Relaxed structures: P63/mmc Ti3Al(10-10) on Fm-3m HoN(100)

3 cells of Ti3Al(10-10) on 7 of HoN(100), with [1-21-3] along [01-3]; the film is strained by +4.0% and −0.8% in the plane and −1.1% along its normal. The learned potential PET-MAD placed the film on the substrate, for up to three pairs of terminations. DFT then relaxed up to 6 Å on each side of the interface, with the rest of the substrate held and the rest of the film rigid, and the same atoms of each slab alone.

The interface (18 Al, 70 Ho, 70 N and 54 Ti atoms), relaxed in r2SCAN+rVV10:
212
Lattice="3.4255 6.8509 0 -10.2764 3.4255 0 0 0 50.4" pbc="T T F"
Ho -1.713 1.711 6.648
Ho -8.564 5.136 6.648
Ho -5.138 5.136 6.648
Ho -1.713 5.136 6.648
Ho 1.713 5.136 6.648
Ho -5.138 8.562 6.648
Ho -1.713 8.562 6.648
N -6.855 3.423 6.69
N -3.43 3.423 6.69
N -0.004 3.423 6.69
N -6.855 6.848 6.69
N -3.43 6.848 6.69
N -0.004 6.848 6.69
N 3.421 6.848 6.69
N -1.717 1.713 9.024
Ho -10.274 3.425 9.043
Ho -6.849 3.425 9.043
Ho -3.423 3.425 9.043
Ho 0.002 3.425 9.043
N -8.568 5.138 9.024
N -5.142 5.138 9.024
N -1.717 5.138 9.024
N 1.709 5.138 9.024
Ho -6.849 6.851 9.043
Ho -3.423 6.851 9.043
Ho 0.002 6.851 9.043
N -5.142 8.564 9.024
N -1.717 8.564 9.024
N 0 0 11.512
Ho -5.138 1.713 11.512
Ho -1.713 1.713 11.512
N -6.851 3.425 11.512
N -3.425 3.425 11.512
N 0 3.425 11.512
Ho -8.564 5.138 11.512
Ho -5.138 5.138 11.512
Ho -1.713 5.138 11.512
Ho 1.713 5.138 11.512
N -6.851 6.851 11.512
N -3.425 6.851 11.512
N 0 6.851 11.512
Ho -5.138 8.564 11.512
Ho 0 0 13.934
N -5.138 1.713 13.934
N -1.713 1.713 13.934
Ho -6.851 3.425 13.934
Ho -3.425 3.425 13.934
Ho 0 3.425 13.934
N -8.564 5.138 13.934
N -5.138 5.138 13.934
N -1.713 5.138 13.934
N 1.713 5.138 13.934
Ho -6.851 6.851 13.934
Ho -3.425 6.851 13.934
Ho 0 6.851 13.934
N -5.138 8.564 13.934
N 0 0 16.356
Ho -5.138 1.713 16.356
Ho -1.713 1.713 16.356
N -6.851 3.425 16.356
N -3.425 3.425 16.356
N 0 3.425 16.356
Ho -8.564 5.138 16.356
Ho -5.138 5.138 16.356
Ho -1.713 5.138 16.356
Ho 1.713 5.138 16.356
N -6.851 6.851 16.356
N -3.425 6.851 16.356
N 0 6.851 16.356
Ho -5.138 8.564 16.356
Ho 0 0 18.778
N -5.138 1.713 18.778
N -1.713 1.713 18.778
Ho -6.851 3.425 18.778
Ho -3.425 3.425 18.778
Ho 0 3.425 18.778
N -8.564 5.138 18.778
N -5.138 5.138 18.778
N -1.713 5.138 18.778
N 1.713 5.138 18.778
Ho -6.851 6.851 18.778
Ho -3.425 6.851 18.778
Ho 0 6.851 18.778
N -5.138 8.564 18.778
N 0 0 21.2
Ho -5.138 1.713 21.2
Ho -1.713 1.713 21.2
N -6.851 3.425 21.2
N -3.425 3.425 21.2
N 0 3.425 21.2
Ho -8.564 5.138 21.2
Ho -5.138 5.138 21.2
Ho -1.713 5.138 21.2
Ho 1.713 5.138 21.2
N -6.851 6.851 21.2
N -3.425 6.851 21.2
N 0 6.851 21.2
Ho -5.138 8.564 21.2
Ho 0 0 23.623
N -5.138 1.713 23.623
N -1.713 1.713 23.623
Ho -6.851 3.425 23.623
Ho -3.425 3.425 23.623
Ho 0 3.425 23.623
N -8.564 5.138 23.623
N -5.138 5.138 23.623
N -1.713 5.138 23.623
N 1.713 5.138 23.623
Ho -6.851 6.851 23.623
Ho -3.425 6.851 23.623
Ho 0 6.851 23.623
N -5.138 8.564 23.623
Ho -5.144 1.735 26.014
Ho -1.716 1.667 25.952
N 0.004 3.421 26.035
N -3.427 3.469 26.014
Ho -8.56 5.098 26.023
Ho 1.696 5.1 26.02
Ho -5.129 5.172 26.035
Ho -1.701 5.168 25.983
N -6.854 3.443 26.104
N -6.86 6.843 26.13
N -0.024 6.83 26.055
N -3.402 6.879 26.108
Ho -5.145 8.578 26.057
N -6.847 10.232 26.076
N -1.715 1.695 28.182
Ho -0.106 3.275 28.322
Ho -3.326 3.421 28.262
Ho 0.025 6.897 28.421
N -5.019 1.844 28.502
Ho -6.782 3.467 28.497
N 1.603 5.034 28.539
N -5.072 5.234 28.542
Ho -6.877 6.836 28.483
Ho 3.244 6.816 28.475
Ho -3.295 6.969 28.469
N -8.643 5.073 28.593
N -1.722 5.118 28.595
N -5.139 8.567 28.609
Ti 1.181 4.694 30.469
Ti -8.762 4.841 30.548
Ti -4.815 5.321 30.477
Ti -4.572 2.327 30.562
Ti -1.815 4.97 30.575
Ti -5.157 8.659 30.568
Al -1.433 2.12 31.264
Ti -0.079 6.96 31.339
Ti -6.576 3.608 31.646
Al -7.018 6.695 31.619
Al -2.822 7.404 31.573
Ti 2.736 6.325 31.685
Ti 0.923 2.601 33.086
Al -4.21 4.32 33.062
Ti -3.642 1.56 33.188
Al -8.774 3.213 33.179
Ti -4.866 7.216 33.225
Al 0.441 5.389 33.251
Ti -1.591 3.55 33.936
Ti -2.214 6.237 33.938
Ti -1.067 0.641 33.989
Ti -6.23 2.296 33.962
Ti -6.811 5.108 33.952
Ti -7.293 8.137 33.997
Ti -3.893 2.955 35.642
Ti 0.674 4.096 35.642
Ti -9.056 4.58 35.642
Ti -4.489 5.721 35.642
Ti 0.078 6.863 35.642
Ti -5.035 8.664 35.642
Ti -1.337 2.055 36.436
Al -6.476 3.768 36.434
Al -1.908 4.91 36.434
Al 2.659 6.052 36.434
Ti -7.046 6.623 36.436
Ti -2.479 7.764 36.436
Al -3.619 1.483 38.07
Al 0.948 2.625 38.07
Ti -8.758 3.196 38.068
Ti -4.191 4.338 38.068
Ti 0.377 5.48 38.068
Al -4.761 7.192 38.07
Ti -1.039 0.672 38.861
Ti -6.202 2.297 38.861
Ti -1.634 3.439 38.861
Ti -6.748 5.24 38.861
Ti -2.181 6.382 38.861
Ti -7.343 8.006 38.861
Ti -3.921 2.872 40.568
Ti 0.646 4.014 40.568
Ti -9.032 4.663 40.567
Ti -4.465 5.805 40.567
Ti 0.103 6.947 40.567
Ti -5.063 8.581 40.568
Al -1.34 2.056 41.307
Al -7.049 6.623 41.307
Al -2.482 7.765 41.307
Ti -6.478 3.766 41.371
Ti -1.91 4.908 41.371
Ti 2.657 6.05 41.371
Ti -3.621 1.485 42.938
Ti 0.946 2.627 42.938
Ti -4.763 7.194 42.938
Al -8.762 3.197 43.033
Al -4.195 4.339 43.033
Al 0.373 5.481 43.033
Ti -1.08 0.686 43.652
Ti -6.168 2.281 43.652
Ti -1.601 3.423 43.652
Ti -6.789 5.254 43.652
Ti -2.222 6.395 43.652
Ti -7.31 7.99 43.652

The strained slab of P63/mmc Ti3Al(10-10) alone (18 Al and 54 Ti atoms), relaxed in r2SCAN+rVV10:
72
Lattice="3.4255 6.8509 0 -10.2764 3.4255 0 0 0 25.92" pbc="T T F"
Ti -3.907 2.969 6.542
Ti 0.66 4.111 6.542
Ti -9.003 4.526 6.542
Ti -4.436 5.668 6.542
Ti 0.131 6.81 6.542
Ti -5.049 8.678 6.542
Al -1.317 2.035 7.16
Al -7.026 6.602 7.16
Al -2.459 7.744 7.16
Ti -6.456 3.747 7.295
Ti -1.888 4.889 7.295
Ti 2.679 6.031 7.295
Ti -3.601 1.463 8.814
Ti 0.966 2.605 8.814
Ti -4.743 7.173 8.814
Al -8.739 3.177 8.889
Al -4.171 4.319 8.889
Al 0.396 5.46 8.889
Ti -1.042 0.557 9.654
Ti -6.159 2.371 9.654
Ti -1.592 3.513 9.654
Ti -6.751 5.124 9.654
Ti -2.183 6.266 9.654
Ti -7.301 8.081 9.654
Ti -3.872 2.934 11.351
Ti 0.696 4.076 11.351
Ti -9.034 4.559 11.351
Ti -4.467 5.7 11.351
Ti 0.1 6.842 11.351
Ti -5.013 8.643 11.351
Ti -1.316 2.034 12.145
Al -6.454 3.747 12.143
Al -1.887 4.889 12.143
Al 2.681 6.031 12.143
Ti -7.025 6.602 12.145
Ti -2.458 7.744 12.145
Al -3.598 1.462 13.779
Al 0.969 2.604 13.779
Ti -8.736 3.175 13.777
Ti -4.169 4.317 13.777
Ti 0.398 5.459 13.777
Al -4.74 7.171 13.779
Ti -1.017 0.652 14.57
Ti -6.18 2.276 14.57
Ti -1.613 3.418 14.57
Ti -6.726 5.219 14.57
Ti -2.159 6.361 14.57
Ti -7.322 7.985 14.57
Ti -3.9 2.851 16.277
Ti 0.668 3.993 16.277
Ti -9.01 4.642 16.276
Ti -4.443 5.784 16.276
Ti 0.124 6.926 16.276
Ti -5.041 8.56 16.277
Al -1.318 2.035 17.016
Al -7.027 6.602 17.016
Al -2.46 7.744 17.016
Ti -6.456 3.745 17.08
Ti -1.889 4.887 17.08
Ti 2.678 6.029 17.08
Ti -3.599 1.464 18.648
Ti 0.968 2.606 18.648
Ti -4.741 7.173 18.648
Al -8.74 3.176 18.742
Al -4.173 4.318 18.742
Al 0.394 5.46 18.742
Ti -1.059 0.665 19.361
Ti -6.147 2.26 19.361
Ti -1.58 3.402 19.361
Ti -6.768 5.233 19.361
Ti -2.201 6.375 19.361
Ti -7.289 7.97 19.361

The interface (18 Al, 70 Ho, 70 N and 54 Ti atoms), relaxed in r2SCAN+rVV10:
212
Lattice="3.4255 6.8509 0 -10.2764 3.4255 0 0 0 50.4" pbc="T T F"
Ho -1.713 1.711 6.596
N -6.855 3.423 6.638
N -3.43 3.423 6.638
N -0.004 3.423 6.638
Ho -8.564 5.136 6.596
Ho -5.138 5.136 6.596
Ho -1.713 5.136 6.596
Ho 1.713 5.136 6.596
N -6.855 6.848 6.638
N -3.43 6.848 6.638
N -0.004 6.848 6.638
N 3.421 6.848 6.638
Ho -5.138 8.562 6.596
Ho -1.713 8.562 6.596
N -1.717 1.713 8.973
Ho -10.274 3.425 8.991
Ho -6.849 3.425 8.991
Ho -3.423 3.425 8.991
Ho 0.002 3.425 8.991
N -8.568 5.138 8.973
N -5.142 5.138 8.973
N -1.717 5.138 8.973
N 1.709 5.138 8.973
Ho -6.849 6.851 8.991
Ho -3.423 6.851 8.991
Ho 0.002 6.851 8.991
N -5.142 8.564 8.973
N -1.717 8.564 8.973
N 0 0 11.46
Ho -5.138 1.713 11.46
Ho -1.713 1.713 11.46
N -6.851 3.425 11.46
N -3.425 3.425 11.46
N 0 3.425 11.46
Ho -8.564 5.138 11.46
Ho -5.138 5.138 11.46
Ho -1.713 5.138 11.46
Ho 1.713 5.138 11.46
N -6.851 6.851 11.46
N -3.425 6.851 11.46
N 0 6.851 11.46
Ho -5.138 8.564 11.46
Ho 0 0 13.882
N -5.138 1.713 13.882
N -1.713 1.713 13.882
Ho -6.851 3.425 13.882
Ho -3.425 3.425 13.882
Ho 0 3.425 13.882
N -8.564 5.138 13.882
N -5.138 5.138 13.882
N -1.713 5.138 13.882
N 1.713 5.138 13.882
Ho -6.851 6.851 13.882
Ho -3.425 6.851 13.882
Ho 0 6.851 13.882
N -5.138 8.564 13.882
N 0 0 16.305
Ho -5.138 1.713 16.305
Ho -1.713 1.713 16.305
N -6.851 3.425 16.305
N -3.425 3.425 16.305
N 0 3.425 16.305
Ho -8.564 5.138 16.305
Ho -5.138 5.138 16.305
Ho -1.713 5.138 16.305
Ho 1.713 5.138 16.305
N -6.851 6.851 16.305
N -3.425 6.851 16.305
N 0 6.851 16.305
Ho -5.138 8.564 16.305
Ho 0 0 18.727
N -5.138 1.713 18.727
N -1.713 1.713 18.727
Ho -6.851 3.425 18.727
Ho -3.425 3.425 18.727
Ho 0 3.425 18.727
N -8.564 5.138 18.727
N -5.138 5.138 18.727
N -1.713 5.138 18.727
N 1.713 5.138 18.727
Ho -6.851 6.851 18.727
Ho -3.425 6.851 18.727
Ho 0 6.851 18.727
N -5.138 8.564 18.727
N 0 0 21.149
Ho -5.138 1.713 21.149
Ho -1.713 1.713 21.149
N -6.851 3.425 21.149
N -3.425 3.425 21.149
N 0 3.425 21.149
Ho -8.564 5.138 21.149
Ho -5.138 5.138 21.149
Ho -1.713 5.138 21.149
Ho 1.713 5.138 21.149
N -6.851 6.851 21.149
N -3.425 6.851 21.149
N 0 6.851 21.149
Ho -5.138 8.564 21.149
Ho 0 0 23.571
N -5.138 1.713 23.571
N -1.713 1.713 23.571
Ho -6.851 3.425 23.571
Ho -3.425 3.425 23.571
Ho 0 3.425 23.571
N -8.564 5.138 23.571
N -5.138 5.138 23.571
N -1.713 5.138 23.571
N 1.713 5.138 23.571
Ho -6.851 6.851 23.571
Ho -3.425 6.851 23.571
Ho 0 6.851 23.571
N -5.138 8.564 23.571
Ho -8.551 5.158 25.94
Ho -5.148 8.542 25.941
Ho -1.71 1.749 25.985
N -10.254 3.438 25.978
N -6.871 3.413 25.98
N -3.419 3.425 26.041
N 0.026 3.455 26.03
Ho -5.133 5.115 25.969
Ho -1.712 5.14 25.993
Ho 1.709 5.161 25.967
N -3.45 6.823 26.034
N -6.85 6.851 26.013
N -0.005 6.853 26.041
Ho -1.715 8.529 25.987
Ho 0.03 0.08 28.248
Ho -6.879 3.345 28.254
N -1.644 1.774 28.355
Ho -3.44 3.364 28.432
Ho 0.086 3.5 28.402
N 1.791 5.254 28.449
Ho -6.85 6.849 28.356
Ho -3.507 6.778 28.409
Ho 0.02 6.92 28.431
N -1.776 8.504 28.366
N -5.214 5.023 28.452
N -8.563 5.128 28.495
N -1.71 5.142 28.516
N -5.138 8.572 28.494
Al -1.468 1.898 30.359
Ti -5.525 4.727 30.45
Ti 2.099 5.561 30.444
Al -1.95 8.384 30.373
Ti -8.551 4.854 30.519
Ti -1.701 5.138 30.507
Ti -5.153 8.837 30.516
Al -6.863 6.856 31.183
Ti 0.577 3.734 31.581
Ti -3.999 6.522 31.603
Ti -3.563 3.228 31.652
Ti 0.172 7.057 31.655
Ti -0.794 0.943 32.977
Ti -6.007 2.569 32.979
Ti -6.477 5.392 33.241
Ti -7.115 8.417 33.214
Ti -1.432 3.733 33.274
Ti -1.933 6.651 33.272
Ti -8.528 3.49 33.798
Al -3.388 1.753 33.978
Al 1.204 2.875 34.005
Ti -3.953 4.62 33.971
Ti 0.603 5.738 33.969
Al -4.55 7.507 34.008
Ti -1.106 2.333 35.589
Al -6.244 4.046 35.591
Al -1.676 5.188 35.591
Al 2.891 6.33 35.591
Ti -6.815 6.901 35.589
Ti -2.248 8.042 35.589
Ti -3.663 3.235 36.382
Ti 0.904 4.377 36.382
Ti -8.826 4.859 36.383
Ti -4.258 6.001 36.383
Ti 0.309 7.143 36.383
Ti -4.805 8.944 36.382
Ti -0.833 0.862 38.081
Ti -5.947 2.663 38.081
Ti -1.379 3.805 38.081
Ti -6.542 5.43 38.081
Ti -1.975 6.571 38.081
Ti -7.088 8.372 38.081
Ti -3.391 1.763 38.875
Ti 1.177 2.905 38.875
Al -8.529 3.476 38.873
Al -3.961 4.618 38.873
Al 0.606 5.76 38.873
Ti -4.532 7.473 38.875
Al -1.109 2.336 40.496
Ti -6.246 4.049 40.521
Ti -1.678 5.191 40.521
Ti 2.889 6.333 40.521
Al -6.818 6.903 40.496
Al -2.251 8.045 40.496
Ti -3.708 3.17 41.306
Ti 0.859 4.312 41.306
Ti -8.783 4.928 41.306
Ti -4.216 6.07 41.306
Ti 0.351 7.212 41.306
Ti -4.85 8.879 41.306
Ti -0.781 0.956 42.949
Ti -6.49 5.523 42.949
Ti -1.923 6.665 42.949
Ti -5.997 2.565 42.953
Ti -1.43 3.707 42.953
Ti -7.139 8.274 42.953
Al -3.394 1.764 43.742
Al 1.173 2.906 43.742
Ti -8.534 3.479 43.709
Ti -3.966 4.621 43.709
Ti 0.601 5.763 43.709
Al -4.536 7.473 43.742

The strained slab of P63/mmc Ti3Al(10-10) alone (18 Al and 54 Ti atoms), relaxed in r2SCAN+rVV10:
72
Lattice="3.4255 6.8509 0 -10.2764 3.4255 0 0 0 26.88" pbc="T T F"
Al -1.093 2.333 6.916
Ti -6.233 4.043 6.934
Ti -1.665 5.185 6.934
Ti 2.902 6.327 6.935
Al -6.802 6.9 6.916
Al -2.235 8.042 6.916
Ti -3.717 3.159 7.716
Ti 0.85 4.3 7.716
Ti -8.743 4.931 7.718
Ti -4.176 6.073 7.718
Ti 0.391 7.214 7.718
Ti -4.859 8.868 7.716
Ti -0.765 0.943 9.385
Ti -5.985 2.583 9.384
Ti -1.418 3.726 9.384
Ti -6.475 5.511 9.385
Ti -1.907 6.652 9.385
Ti -7.127 8.293 9.384
Al -3.375 1.764 10.147
Al 1.192 2.906 10.147
Al -4.517 7.473 10.147
Ti -8.513 3.477 10.169
Ti -3.946 4.619 10.169
Ti 0.621 5.761 10.169
Ti -1.091 2.334 11.797
Al -6.229 4.047 11.8
Al -1.662 5.188 11.8
Al 2.905 6.33 11.8
Ti -6.8 6.901 11.797
Ti -2.233 8.043 11.797
Ti -3.648 3.236 12.591
Ti 0.919 4.378 12.591
Ti -8.811 4.86 12.591
Ti -4.244 6.002 12.591
Ti 0.323 7.144 12.591
Ti -4.79 8.945 12.591
Ti -0.819 0.863 14.29
Ti -5.932 2.663 14.289
Ti -1.365 3.805 14.289
Ti -6.528 5.43 14.29
Ti -1.96 6.572 14.29
Ti -7.074 8.373 14.289
Ti -3.376 1.764 15.083
Ti 1.191 2.906 15.083
Al -8.514 3.477 15.081
Al -3.947 4.619 15.081
Al 0.62 5.76 15.081
Ti -4.518 7.473 15.083
Al -1.094 2.337 16.704
Ti -6.231 4.05 16.729
Ti -1.664 5.192 16.729
Ti 2.904 6.333 16.729
Al -6.803 6.904 16.704
Al -2.236 8.046 16.704
Ti -3.694 3.171 17.514
Ti 0.873 4.313 17.514
Ti -8.769 4.928 17.514
Ti -4.202 6.07 17.514
Ti 0.366 7.212 17.514
Ti -4.836 8.88 17.514
Ti -0.767 0.956 19.158
Ti -5.982 2.566 19.161
Ti -1.415 3.707 19.161
Ti -6.476 5.524 19.158
Ti -1.908 6.665 19.158
Ti -7.124 8.275 19.161
Ti -8.519 3.48 19.917
Ti -3.952 4.622 19.917
Ti 0.616 5.764 19.917
Al -3.38 1.765 19.95
Al 1.187 2.906 19.95
Al -4.522 7.474 19.95
